Relaxed structures from a DFT study of these cases:
- a 2-atom In cluster on α-cristobalite SiO2(101) with 4.9 single silanols per nm²
- a single In adatom on α-cristobalite SiO2(101) with 4.9 single silanols per nm²
- a 3-atom In cluster on α-cristobalite SiO2(101) with 4.9 single silanols per nm²
- a 4-atom In cluster on α-cristobalite SiO2(101) with 4.9 single silanols per nm²
- a 5-atom In cluster on α-cristobalite SiO2(101) with 4.9 single silanols per nm²
- a 6-atom In cluster on α-cristobalite SiO2(101) with 4.9 single silanols per nm²

They can include metastable forms and reference structures, such as a clean host or a free molecule. Learned potentials proposed many of the starting structures, and made any amorphous part.

A slab (H16InO64Si32, net moment 1 μB), relaxed in r2SCAN+rVV10 with the first 40 atoms held:
113
Lattice="12.8567 0 0 -2.0524 12.6918 0 0 0 26.8" pbc="T T F"
H 7.08 2.814 2
H 3.353 5.987 2
H -0.375 9.16 2
H 8.755 12.333 2
H 1.73 0.184 2.474
H 10.859 3.357 2.474
H 7.132 6.53 2.474
H 3.405 9.703 2.474
O 5.86 1.102 3.332
O 2.133 4.275 3.332
O 11.262 7.448 3.332
O 7.535 10.621 3.332
Si 6.589 2.542 3.355
Si 2.862 5.715 3.355
Si -0.866 8.888 3.355
Si 8.264 12.061 3.355
Si 2.254 0.294 3.843
O 9.267 0.518 3.774
Si 11.383 3.467 3.843
O 5.539 3.691 3.774
Si 7.656 6.64 3.843
O 1.812 6.864 3.774
Si 3.929 9.813 3.843
O 10.941 10.037 3.774
O 0 2.816 3.898
O 9.129 5.989 3.898
O 5.402 9.162 3.898
O 1.675 12.335 3.898
Si 5.232 0.017 4.345
O 2.383 1.84 4.29
Si 1.505 3.19 4.345
O 11.512 5.013 4.29
Si 10.634 6.363 4.345
O 7.785 8.186 4.29
Si 6.907 9.536 4.345
O 4.058 11.359 4.29
O 7.806 2.578 4.414
O 4.078 5.75 4.414
O 0.351 8.923 4.414
O 9.48 12.096 4.414
Si 5.373 4.891 4.848
Si 9.104 1.718 4.851
O 10.405 2.677 4.867
O 6.682 5.84 4.868
Si 1.654 8.065 4.853
O 2.954 9.023 4.864
Si 10.781 11.239 4.855
O -0.774 12.195 4.863
O 5.269 0.668 5.819
O 1.536 3.844 5.819
O 10.616 6.966 5.846
O 6.936 10.187 5.818
O 8.914 1.128 6.343
O 5.132 4.307 6.333
O 1.486 7.493 6.356
O 10.605 10.678 6.36
O 0.074 2.184 7.216
O 5.563 8.48 7.25
O 1.783 11.677 7.223
Si 4.608 0.406 7.262
Si 0.878 3.588 7.264
Si 10.016 6.795 7.334
Si 6.294 9.926 7.271
O 9.207 5.393 7.433
O 3.579 1.602 7.604
O -0.133 4.796 7.623
O 5.239 11.105 7.609
O 9.036 8.025 7.68
Si 9.407 1.321 7.872
Si 5.66 4.48 7.851
Si 2.003 7.706 7.88
Si -1.75 10.904 7.887
O 7.125 3.811 7.985
O 10.889 0.726 8.095
O 3.476 7.096 8.108
O -0.283 10.275 8.116
O 5.831 6.035 8.246
O -1.614 12.475 8.248
O 9.511 2.887 8.26
O 2.103 9.27 8.26
O 5.771 0.427 8.387
Si 12.425 1.138 8.353
O 2.04 3.592 8.388
Si 8.63 4.232 8.387
O 11.238 6.82 8.394
Si 5.03 7.434 8.375
O 7.457 9.999 8.386
Si 1.264 10.644 8.367
Si -0.312 5.943 8.749
Si 5.029 12.241 8.747
O 8.368 0.53 8.828
Si 3.352 2.721 8.754
O 4.632 3.71 8.836
O 0.97 6.916 8.842
Si 8.783 9.169 8.812
O 10.057 10.165 8.864
O -0.248 1.848 9.81
O 5.255 8.087 9.848
O 1.483 11.337 9.826
O 8.714 4.793 9.923
H 0.63 1.774 10.207
O 3.006 2.005 10.173
O -0.579 5.238 10.205
H 6.159 8.062 10.193
H 2.376 11.265 10.191
O 4.672 11.552 10.178
H 3.37 1.127 10.33
H -0.461 4.281 10.266
O 8.408 8.541 10.253
H 5.136 10.744 10.418
H 8.503 4.154 10.613
H 9.111 8.058 10.753
In 10.372 5.961 11.86

A slab (H16InO64Si32, net moment 1 μB), relaxed in r2SCAN+rVV10 with the first 40 atoms held:
113
Lattice="12.8567 0 0 -2.0524 12.6918 0 0 0 26.8" pbc="T T F"
H 7.08 2.814 2
H 3.353 5.987 2
H -0.375 9.16 2
H 8.755 12.333 2
H 1.73 0.184 2.474
H 10.859 3.357 2.474
H 7.132 6.53 2.474
H 3.405 9.703 2.474
O 5.86 1.102 3.332
O 2.133 4.275 3.332
O 11.262 7.448 3.332
O 7.535 10.621 3.332
Si 6.589 2.542 3.355
Si 2.862 5.715 3.355
Si -0.866 8.888 3.355
Si 8.264 12.061 3.355
Si 2.254 0.294 3.843
O 9.267 0.518 3.774
Si 11.383 3.467 3.843
O 5.539 3.691 3.774
Si 7.656 6.64 3.843
O 1.812 6.864 3.774
Si 3.929 9.813 3.843
O 10.941 10.037 3.774
O 0 2.816 3.898
O 9.129 5.989 3.898
O 5.402 9.162 3.898
O 1.675 12.335 3.898
Si 5.232 0.017 4.345
O 2.383 1.84 4.29
Si 1.505 3.19 4.345
O 11.512 5.013 4.29
Si 10.634 6.363 4.345
O 7.785 8.186 4.29
Si 6.907 9.536 4.345
O 4.058 11.359 4.29
O 7.806 2.578 4.414
O 4.078 5.75 4.414
O 0.351 8.923 4.414
O 9.48 12.096 4.414
Si 5.378 4.892 4.849
Si 9.105 1.717 4.852
O 10.406 2.677 4.866
O 6.681 5.847 4.868
Si 1.647 8.064 4.853
O 2.953 9.017 4.866
Si 10.782 11.239 4.852
O -0.774 12.197 4.863
O 5.259 0.663 5.824
O 1.536 3.841 5.82
O 10.628 7.009 5.824
O 6.934 10.159 5.833
O 8.918 1.131 6.346
O 5.193 4.306 6.347
O 1.422 7.488 6.345
O 10.608 10.664 6.349
O 0.061 2.195 7.227
Si 4.603 0.415 7.273
Si 0.859 3.603 7.26
O 9.184 5.391 7.297
Si 9.98 6.809 7.286
O 5.447 8.548 7.28
Si 6.276 9.94 7.289
O 1.782 11.683 7.252
O 3.581 1.622 7.611
O -0.152 4.814 7.595
O 8.979 8.02 7.64
O 5.279 11.174 7.602
Si 9.409 1.355 7.874
Si 5.656 4.529 7.879
Si 1.934 7.682 7.87
Si -1.757 10.9 7.876
O 3.401 7.036 8.043
O 10.88 0.748 8.122
O -0.291 10.275 8.124
O 9.526 2.934 8.206
O 7.127 3.919 8.163
O -1.623 12.474 8.22
O 5.779 6.093 8.259
O 2.079 9.245 8.251
O 5.765 0.452 8.399
Si 12.425 1.138 8.36
O 2.018 3.607 8.392
Si 8.68 4.291 8.369
O 11.166 6.812 8.382
Si 4.925 7.467 8.37
O 7.427 9.952 8.423
Si 1.259 10.63 8.379
Si -0.387 5.933 8.746
O 8.359 0.601 8.844
Si 3.34 2.747 8.752
O 4.609 3.755 8.843
O 0.9 6.908 8.847
Si 8.785 9.145 8.805
O 10.038 10.164 8.836
Si 5.04 12.287 8.755
O -0.215 1.813 9.828
O 5.119 8.136 9.836
O 1.486 11.297 9.848
O 8.867 4.89 9.886
H 0.677 1.745 10.191
O 2.997 2.045 10.179
H 9.775 5.067 10.177
O -0.775 5.206 10.152
H 2.383 11.234 10.201
O 4.692 11.57 10.173
H -0.381 4.347 10.338
O 8.693 8.5 10.28
H 3.425 1.206 10.382
H 5.178 10.772 10.407
H 5.536 7.566 10.518
H 7.93 7.946 10.509
In 6.854 5.218 11.564

A slab (H16InO64Si32, net moment 1 μB), relaxed in r2SCAN+rVV10 with the first 40 atoms held:
113
Lattice="12.8567 0 0 -2.0524 12.6918 0 0 0 26.8" pbc="T T F"
H 7.08 2.814 2
H 3.353 5.987 2
H -0.375 9.16 2
H 8.755 12.333 2
H 1.73 0.184 2.474
H 10.859 3.357 2.474
H 7.132 6.53 2.474
H 3.405 9.703 2.474
O 5.86 1.102 3.332
O 2.133 4.275 3.332
O 11.262 7.448 3.332
O 7.535 10.621 3.332
Si 6.589 2.542 3.355
Si 2.862 5.715 3.355
Si -0.866 8.888 3.355
Si 8.264 12.061 3.355
Si 2.254 0.294 3.843
O 9.267 0.518 3.774
Si 11.383 3.467 3.843
O 5.539 3.691 3.774
Si 7.656 6.64 3.843
O 1.812 6.864 3.774
Si 3.929 9.813 3.843
O 10.941 10.037 3.774
O 0 2.816 3.898
O 9.129 5.989 3.898
O 5.402 9.162 3.898
O 1.675 12.335 3.898
Si 5.232 0.017 4.345
O 2.383 1.84 4.29
Si 1.505 3.19 4.345
O 11.512 5.013 4.29
Si 10.634 6.363 4.345
O 7.785 8.186 4.29
Si 6.907 9.536 4.345
O 4.058 11.359 4.29
O 7.806 2.578 4.414
O 4.078 5.75 4.414
O 0.351 8.923 4.414
O 9.48 12.096 4.414
Si 5.381 4.894 4.845
Si 9.101 1.718 4.851
O 10.407 2.67 4.866
O 6.68 5.852 4.864
Si 1.651 8.064 4.854
O 2.951 9.022 4.864
Si 10.779 11.237 4.854
O -0.774 12.193 4.865
O 5.23 0.653 5.83
O 1.541 3.805 5.839
O 10.66 7.009 5.824
O 6.934 10.189 5.819
O 8.861 1.141 6.338
O 5.213 4.311 6.34
O 1.469 7.481 6.351
O 10.591 10.656 6.35
O 5.443 8.556 7.224
Si 4.585 0.444 7.291
O 0.04 2.188 7.265
Si 0.867 3.575 7.285
O 9.242 5.336 7.253
Si 10.007 6.763 7.275
Si 6.253 9.957 7.257
O 1.735 11.726 7.31
O 3.588 1.666 7.639
O -0.12 4.815 7.6
O 8.98 7.962 7.616
O 5.25 11.175 7.592
Si 9.391 1.33 7.857
Si 5.718 4.569 7.856
Si 1.953 7.698 7.883
Si 11.058 10.875 7.887
O 10.852 0.671 8.003
O 7.172 3.931 8.127
O 3.426 7.088 8.131
O -0.329 10.253 8.137
O 9.544 2.893 8.234
O 5.843 6.141 8.19
O 2.066 9.271 8.233
O -1.672 12.441 8.252
O 5.764 0.471 8.397
Si 12.367 1.11 8.361
O 2.015 3.572 8.434
Si 8.727 4.278 8.376
O 11.174 6.792 8.396
Si 4.971 7.49 8.355
O 7.411 9.95 8.388
Si 1.214 10.63 8.386
Si 8.736 9.096 8.749
O 8.356 0.573 8.847
Si 3.399 2.813 8.766
O 4.644 3.84 8.818
Si -0.363 5.925 8.754
O 0.905 6.927 8.846
O 10.006 10.093 8.835
Si 5.021 12.284 8.752
O 12.512 1.799 9.821
O 5.202 8.139 9.83
O 8.95 4.927 9.852
O 1.402 11.235 9.898
H 9.852 4.879 10.198
O -0.71 5.194 10.166
H 6.108 8.101 10.167
O 8.373 8.398 10.176
H 2.312 11.302 10.224
O 4.646 11.566 10.163
O 3.28 2.151 10.259
H -0.303 4.337 10.339
H 8.843 7.595 10.419
H 5.092 10.745 10.395
H 0.075 1.231 10.514
H 4.073 2.217 10.8
In 2.219 0.112 11.736

A slab (H16InO64Si32, net moment 1 μB), relaxed in r2SCAN+rVV10 with the first 40 atoms held:
113
Lattice="12.8567 0 0 -2.0524 12.6918 0 0 0 26.8" pbc="T T F"
H 7.08 2.814 2
H 3.353 5.987 2
H -0.375 9.16 2
H 8.755 12.333 2
H 1.73 0.184 2.474
H 10.859 3.357 2.474
H 7.132 6.53 2.474
H 3.405 9.703 2.474
O 5.86 1.102 3.332
O 2.133 4.275 3.332
O 11.262 7.448 3.332
O 7.535 10.621 3.332
Si 6.589 2.542 3.355
Si 2.862 5.715 3.355
Si -0.866 8.888 3.355
Si 8.264 12.061 3.355
Si 2.254 0.294 3.843
O 9.267 0.518 3.774
Si 11.383 3.467 3.843
O 5.539 3.691 3.774
Si 7.656 6.64 3.843
O 1.812 6.864 3.774
Si 3.929 9.813 3.843
O 10.941 10.037 3.774
O 0 2.816 3.898
O 9.129 5.989 3.898
O 5.402 9.162 3.898
O 1.675 12.335 3.898
Si 5.232 0.017 4.345
O 2.383 1.84 4.29
Si 1.505 3.19 4.345
O 11.512 5.013 4.29
Si 10.634 6.363 4.345
O 7.785 8.186 4.29
Si 6.907 9.536 4.345
O 4.058 11.359 4.29
O 7.806 2.578 4.414
O 4.078 5.75 4.414
O 0.351 8.923 4.414
O 9.48 12.096 4.414
Si 1.645 8.065 4.847
Si 9.105 1.719 4.857
O 10.409 2.674 4.865
Si 5.377 4.893 4.856
O 6.68 5.849 4.866
O 2.955 9.013 4.868
Si 10.782 11.238 4.852
O -0.774 12.195 4.865
O 5.259 0.653 5.827
O 1.535 3.833 5.823
O 10.667 7.009 5.822
O 6.919 10.154 5.837
O 1.384 7.494 6.334
O 10.607 10.655 6.35
O 8.922 1.154 6.361
O 5.19 4.337 6.363
O 0.111 2.137 7.228
O 9.235 5.316 7.219
Si 4.617 0.38 7.279
Si 0.879 3.562 7.267
Si 10.013 6.736 7.264
O 5.488 8.512 7.316
Si 6.289 9.922 7.302
O 1.82 11.632 7.251
O 3.576 1.565 7.631
O -0.153 4.753 7.619
O 8.985 7.929 7.622
O 5.287 11.133 7.658
Si 1.929 7.646 7.847
Si 9.42 1.352 7.894
Si 5.676 4.514 7.9
O 3.397 6.987 7.94
Si -1.74 10.855 7.876
O 10.895 0.735 8.111
O 7.158 3.918 8.109
O -0.268 10.235 8.102
O 9.538 2.916 8.285
O 5.774 6.072 8.334
O 2.104 9.198 8.277
O -1.63 12.417 8.261
O 5.78 0.416 8.401
Si 12.442 1.102 8.368
O 2.046 3.582 8.387
Si 8.702 4.294 8.368
O 11.175 6.757 8.389
Si 4.895 7.42 8.359
O 7.48 9.933 8.398
Si 1.28 10.591 8.378
Si 8.802 9.076 8.748
Si 3.358 2.713 8.757
O 4.642 3.692 8.834
Si -0.372 5.884 8.76
O 0.913 6.866 8.834
O 10.073 10.066 8.828
Si 5.055 12.268 8.801
O 8.383 0.571 8.856
O -0.2 1.787 9.831
O 8.902 5.018 9.816
O 1.483 11.255 9.85
O 4.963 8.024 9.876
H 4.564 8.894 10.007
H 0.694 1.723 10.193
O 2.991 2.033 10.19
H 9.779 4.934 10.213
O -0.728 5.186 10.185
O 8.555 8.369 10.205
H 2.383 11.252 10.204
O 4.686 11.588 10.226
H 8.711 7.417 10.268
H 3.461 1.232 10.444
H -0.319 4.338 10.386
H 5.383 11.114 10.749
In 6.71 8.904 11.985

A slab (H16InO64Si32, net moment 1 μB), relaxed in PBEsol with the first 40 atoms held:
113
Lattice="12.8567 0 0 -2.0524 12.6918 0 0 0 26.8" pbc="T T F"
H 7.08 2.814 2
H 3.353 5.987 2
H -0.375 9.16 2
H 8.755 12.333 2
H 1.73 0.184 2.474
H 10.859 3.357 2.474
H 7.132 6.53 2.474
H 3.405 9.703 2.474
O 5.86 1.102 3.332
O 2.133 4.275 3.332
O 11.262 7.448 3.332
O 7.535 10.621 3.332
Si 6.589 2.542 3.355
Si 2.862 5.715 3.355
Si -0.866 8.888 3.355
Si 8.264 12.061 3.355
Si 2.254 0.294 3.843
O 9.267 0.518 3.774
Si 11.383 3.467 3.843
O 5.539 3.691 3.774
Si 7.656 6.64 3.843
O 1.812 6.864 3.774
Si 3.929 9.813 3.843
O 10.941 10.037 3.774
O 0 2.816 3.898
O 9.129 5.989 3.898
O 5.402 9.162 3.898
O 1.675 12.335 3.898
Si 5.232 0.017 4.345
O 2.383 1.84 4.29
Si 1.505 3.19 4.345
O 11.512 5.013 4.29
Si 10.634 6.363 4.345
O 7.785 8.186 4.29
Si 6.907 9.536 4.345
O 4.058 11.359 4.29
O 7.806 2.578 4.414
O 4.078 5.75 4.414
O 0.351 8.923 4.414
O 9.48 12.096 4.414
Si 9.103 1.716 4.866
O 10.414 2.67 4.881
Si 5.385 4.895 4.858
O 6.687 5.856 4.879
Si 1.653 8.062 4.87
O 2.957 9.024 4.88
Si 10.781 11.237 4.871
O -0.767 12.193 4.881
O 5.22 0.643 5.844
O 10.664 7.01 5.83
O 6.937 10.192 5.824
O 1.545 3.789 5.854
O 8.853 1.16 6.369
O 5.229 4.331 6.37
O 1.475 7.488 6.381
O 10.59 10.678 6.385
O 5.413 8.562 7.223
Si 4.57 0.442 7.312
O 0.026 2.168 7.295
Si 0.858 3.56 7.302
O 9.242 5.318 7.258
Si 10.002 6.755 7.281
Si 6.239 9.959 7.26
O 1.704 11.727 7.349
O -0.136 4.808 7.593
O 8.958 7.951 7.61
O 5.231 11.185 7.581
O 3.579 1.681 7.654
Si 9.362 1.337 7.907
Si 5.712 4.603 7.899
Si 1.931 7.703 7.932
Si 11.028 10.883 7.944
O 10.824 0.673 8.067
O 7.163 3.967 8.218
O 3.412 7.108 8.217
O -0.357 10.262 8.219
O 9.52 2.898 8.316
O 5.837 6.176 8.252
O 2.035 9.277 8.299
O 5.747 0.481 8.428
Si 12.34 1.128 8.432
Si 8.73 4.307 8.436
O 11.167 6.802 8.413
Si 4.961 7.532 8.406
O 7.391 9.956 8.404
O -1.706 12.445 8.354
O 1.995 3.575 8.471
Si 1.19 10.649 8.458
Si 3.392 2.824 8.796
Si -0.384 5.9 8.77
Si 8.704 9.07 8.764
Si 4.994 12.264 8.775
O 8.327 0.563 8.897
O 4.628 3.869 8.855
O 0.889 6.904 8.892
O 9.975 10.071 8.882
O 12.483 1.858 9.882
O 9.006 5.009 9.889
O 5.239 8.231 9.86
O 1.406 11.262 9.969
H 6.181 8.205 10.144
H 9.947 4.986 10.173
O -0.776 5.132 10.163
O 8.301 8.33 10.172
O 4.594 11.497 10.164
O 3.284 2.168 10.303
H -0.45 4.214 10.263
H 8.666 7.436 10.317
H 4.941 10.592 10.289
H 2.342 11.352 10.254
H 0.097 1.303 10.582
H 4.106 2.205 10.824
In 2.193 0.213 11.771

A slab (H16InO64Si32, net moment 1 μB), relaxed in rev-vdW-DF2 with the first 40 atoms held:
113
Lattice="12.8567 0 0 -2.0524 12.6918 0 0 0 26.8" pbc="T T F"
H 7.08 2.814 2
H 3.353 5.987 2
H -0.375 9.16 2
H 8.755 12.333 2
H 1.73 0.184 2.474
H 10.859 3.357 2.474
H 7.132 6.53 2.474
H 3.405 9.703 2.474
O 5.86 1.102 3.332
O 2.133 4.275 3.332
O 11.262 7.448 3.332
O 7.535 10.621 3.332
Si 6.589 2.542 3.355
Si 2.862 5.715 3.355
Si -0.866 8.888 3.355
Si 8.264 12.061 3.355
Si 2.254 0.294 3.843
O 9.267 0.518 3.774
Si 11.383 3.467 3.843
O 5.539 3.691 3.774
Si 7.656 6.64 3.843
O 1.812 6.864 3.774
Si 3.929 9.813 3.843
O 10.941 10.037 3.774
O 0 2.816 3.898
O 9.129 5.989 3.898
O 5.402 9.162 3.898
O 1.675 12.335 3.898
Si 5.232 0.017 4.345
O 2.383 1.84 4.29
Si 1.505 3.19 4.345
O 11.512 5.013 4.29
Si 10.634 6.363 4.345
O 7.785 8.186 4.29
Si 6.907 9.536 4.345
O 4.058 11.359 4.29
O 7.806 2.578 4.414
O 4.078 5.75 4.414
O 0.351 8.923 4.414
O 9.48 12.096 4.414
Si 9.102 1.714 4.87
O 10.415 2.67 4.891
Si 5.383 4.891 4.864
O 6.688 5.853 4.889
Si 1.651 8.06 4.873
O 2.959 9.023 4.89
Si 10.78 11.234 4.874
O -0.766 12.193 4.891
O 5.227 0.658 5.842
O 10.663 7.015 5.834
O 6.936 10.195 5.829
O 1.546 3.807 5.851
O 8.848 1.132 6.365
O 5.206 4.302 6.367
O 1.46 7.466 6.377
O 10.58 10.651 6.38
O 5.45 8.536 7.241
Si 4.582 0.44 7.312
O 0.049 2.16 7.286
Si 0.866 3.566 7.304
O 9.255 5.311 7.271
Si 10.007 6.757 7.292
Si 6.251 9.953 7.274
O 1.743 11.704 7.336
O -0.146 4.801 7.614
O 8.955 7.949 7.631
O 5.225 11.165 7.609
O 3.563 1.657 7.665
Si 9.398 1.304 7.891
Si 5.73 4.55 7.89
Si 1.962 7.67 7.918
Si 11.066 10.852 7.927
O 10.86 0.62 8.019
O 7.185 3.886 8.153
O 5.884 6.127 8.241
O 3.439 7.037 8.155
O -0.318 10.206 8.16
O 9.579 2.871 8.287
O 2.101 9.248 8.281
O -1.643 12.421 8.323
O 5.764 0.491 8.43
Si 12.372 1.089 8.403
Si 8.743 4.258 8.415
O 11.174 6.808 8.428
Si 4.984 7.472 8.393
O 7.409 9.967 8.419
Si 1.226 10.607 8.43
O 2.007 3.585 8.474
Si 3.39 2.805 8.812
Si -0.374 5.907 8.789
Si 8.724 9.08 8.786
Si 5.009 12.271 8.79
O 8.364 0.549 8.9
O 4.652 3.826 8.867
O 0.915 6.898 8.898
O 10.013 10.066 8.89
O 12.487 1.81 9.864
O 8.957 4.927 9.897
O 5.202 8.141 9.874
O 1.401 11.216 9.952
H 9.874 4.887 10.238
O -0.748 5.161 10.202
H 6.121 8.107 10.21
O 8.334 8.365 10.212
O 4.61 11.538 10.202
O 3.26 2.146 10.317
H -0.372 4.272 10.347
H 2.323 11.294 10.276
H 8.768 7.521 10.426
H 5.023 10.681 10.405
H 0.024 1.243 10.588
H 4.075 2.184 10.848
In 2.15 0.109 11.858

A slab (H16In2O64Si32), relaxed in r2SCAN+rVV10 with the first 40 atoms held:
114
Lattice="12.8567 0 0 -2.0524 12.6918 0 0 0 26.8" pbc="T T F"
H 7.08 2.814 2
H 3.353 5.987 2
H -0.375 9.16 2
H 8.755 12.333 2
H 1.73 0.184 2.474
H 10.859 3.357 2.474
H 7.132 6.53 2.474
H 3.405 9.703 2.474
O 5.86 1.102 3.332
O 2.133 4.275 3.332
O 11.262 7.448 3.332
O 7.535 10.621 3.332
Si 6.589 2.542 3.355
Si 2.862 5.715 3.355
Si -0.866 8.888 3.355
Si 8.264 12.061 3.355
Si 2.254 0.294 3.843
O 9.267 0.518 3.774
Si 11.383 3.467 3.843
O 5.539 3.691 3.774
Si 7.656 6.64 3.843
O 1.812 6.864 3.774
Si 3.929 9.813 3.843
O 10.941 10.037 3.774
O 0 2.816 3.898
O 9.129 5.989 3.898
O 5.402 9.162 3.898
O 1.675 12.335 3.898
Si 5.232 0.017 4.345
O 2.383 1.84 4.29
Si 1.505 3.19 4.345
O 11.512 5.013 4.29
Si 10.634 6.363 4.345
O 7.785 8.186 4.29
Si 6.907 9.536 4.345
O 4.058 11.359 4.29
O 7.806 2.578 4.414
O 4.078 5.75 4.414
O 0.351 8.923 4.414
O 9.48 12.096 4.414
Si 5.372 4.892 4.85
Si 10.776 11.239 4.85
Si 9.107 1.722 4.857
O 10.41 2.676 4.863
O 6.681 5.841 4.866
Si 1.65 8.064 4.852
O 2.953 9.019 4.866
O -0.772 12.186 4.866
O 5.277 0.646 5.827
O 1.56 3.835 5.819
O 10.678 6.991 5.829
O 6.919 10.15 5.84
O 5.124 4.322 6.34
O 1.449 7.485 6.347
O 10.539 10.677 6.347
O 8.936 1.191 6.374
O 0.19 2.088 7.206
O 9.225 5.309 7.226
Si 4.66 0.373 7.289
Si 0.928 3.527 7.262
Si 10.025 6.715 7.271
O 5.537 8.472 7.318
Si 6.305 9.899 7.311
O 1.848 11.637 7.271
O 3.617 1.558 7.631
O -0.131 4.696 7.618
O 9.02 7.919 7.634
O 5.302 11.104 7.687
Si 9.438 1.378 7.906
Si 5.663 4.477 7.856
Si 1.965 7.663 7.872
O -0.277 10.193 7.948
Si -1.752 10.833 7.854
O 7.138 3.834 7.959
O 10.924 0.781 8.099
O 3.43 7.019 8.058
Si 8.641 4.277 8.336
O 5.816 6.029 8.291
O 2.079 9.214 8.295
O -1.641 12.38 8.306
O 5.826 0.403 8.402
Si 12.476 1.095 8.362
O 9.53 2.935 8.351
O 2.083 3.566 8.388
O 11.199 6.686 8.389
Si 4.96 7.405 8.399
O 7.5 9.896 8.407
Si 1.241 10.597 8.353
Si -0.326 5.843 8.736
Si 3.389 2.688 8.768
O 4.663 3.681 8.846
O 0.914 6.873 8.829
Si 8.813 9.042 8.787
Si 5.104 12.261 8.816
O 8.426 0.563 8.854
O 10.126 10.004 8.854
O -0.165 1.833 9.803
O 8.741 4.989 9.805
O 1.365 11.319 9.805
H 8.216 5.793 9.914
O 5.029 8.017 9.896
H 0.727 1.778 10.175
O 3.024 1.98 10.186
H -0.468 4.154 10.209
O -0.524 5.121 10.195
O 8.53 8.334 10.219
H 5.878 8.299 10.252
O 4.952 11.642 10.299
H 3.408 1.112 10.357
H 0.863 10.822 10.5
H 4.149 11.149 10.489
H 9.344 8.059 10.725
In -0.953 8.848 11.151
In 10.631 5.848 12.008

A slab (H16In2O64Si32), relaxed in r2SCAN+rVV10 with the first 40 atoms held:
114
Lattice="12.8567 0 0 -2.0524 12.6918 0 0 0 26.8" pbc="T T F"
H 7.08 2.814 2
H 3.353 5.987 2
H -0.375 9.16 2
H 8.755 12.333 2
H 1.73 0.184 2.474
H 10.859 3.357 2.474
H 7.132 6.53 2.474
H 3.405 9.703 2.474
O 5.86 1.102 3.332
O 2.133 4.275 3.332
O 11.262 7.448 3.332
O 7.535 10.621 3.332
Si 6.589 2.542 3.355
Si 2.862 5.715 3.355
Si -0.866 8.888 3.355
Si 8.264 12.061 3.355
Si 2.254 0.294 3.843
O 9.267 0.518 3.774
Si 11.383 3.467 3.843
O 5.539 3.691 3.774
Si 7.656 6.64 3.843
O 1.812 6.864 3.774
Si 3.929 9.813 3.843
O 10.941 10.037 3.774
O 0 2.816 3.898
O 9.129 5.989 3.898
O 5.402 9.162 3.898
O 1.675 12.335 3.898
Si 5.232 0.017 4.345
O 2.383 1.84 4.29
Si 1.505 3.19 4.345
O 11.512 5.013 4.29
Si 10.634 6.363 4.345
O 7.785 8.186 4.29
Si 6.907 9.536 4.345
O 4.058 11.359 4.29
O 7.806 2.578 4.414
O 4.078 5.75 4.414
O 0.351 8.923 4.414
O 9.48 12.096 4.414
Si 5.38 4.894 4.849
Si 9.101 1.718 4.851
O 10.408 2.668 4.865
O 6.679 5.853 4.861
Si 1.651 8.062 4.853
O 2.95 9.022 4.864
Si 10.78 11.242 4.852
O -0.771 12.191 4.867
O 5.221 0.655 5.829
O 1.556 3.803 5.834
O 10.647 7.008 5.823
O 6.939 10.19 5.816
O 8.864 1.136 6.338
O 5.209 4.316 6.341
O 1.458 7.475 6.346
O 10.598 10.698 6.371
O 0.104 2.13 7.24
O 5.47 8.523 7.208
Si 6.259 9.933 7.249
Si 4.591 0.444 7.297
Si 0.901 3.546 7.284
O 9.254 5.304 7.254
Si 10.016 6.729 7.279
O 1.758 11.706 7.305
O -0.119 4.761 7.589
O 8.988 7.926 7.642
O 5.244 11.134 7.595
O 3.587 1.64 7.68
Si 9.388 1.319 7.858
Si 5.706 4.546 7.865
Si 1.949 7.666 7.877
Si 11.06 10.879 7.907
O 10.863 0.68 7.996
O 7.168 3.91 8.104
O 3.431 7.077 8.104
O 5.844 6.12 8.212
O 2.049 9.241 8.241
O -0.324 10.267 8.174
O 9.534 2.875 8.254
Si 4.975 7.469 8.345
O 5.784 0.446 8.386
Si 12.367 1.129 8.369
O 2.03 3.559 8.436
Si 8.714 4.262 8.384
O 11.201 6.755 8.375
O 7.428 9.938 8.369
Si 1.239 10.621 8.382
O -1.7 12.423 8.386
Si 5.028 12.252 8.75
O 8.374 0.526 8.841
Si 3.404 2.783 8.835
O 4.639 3.822 8.818
Si -0.353 5.868 8.751
O 0.912 6.884 8.841
Si 8.729 9.067 8.756
O 10.028 10.048 8.851
O 12.46 1.882 9.805
O 5.187 8.16 9.807
O 8.909 4.916 9.854
O 1.423 11.224 9.896
H -0.381 4.205 10.241
H 9.808 4.95 10.207
O -0.686 5.118 10.151
H 6.069 8.063 10.19
O 8.357 8.438 10.208
H 2.318 11.487 10.16
O 4.652 11.523 10.156
O 3.364 2.194 10.326
H 4.995 10.635 10.304
H 0.254 1.51 10.449
H 2.639 1.603 10.627
H 8.955 7.764 10.57
In -1.44 9.012 11.29
In -0.651 12.059 11.321
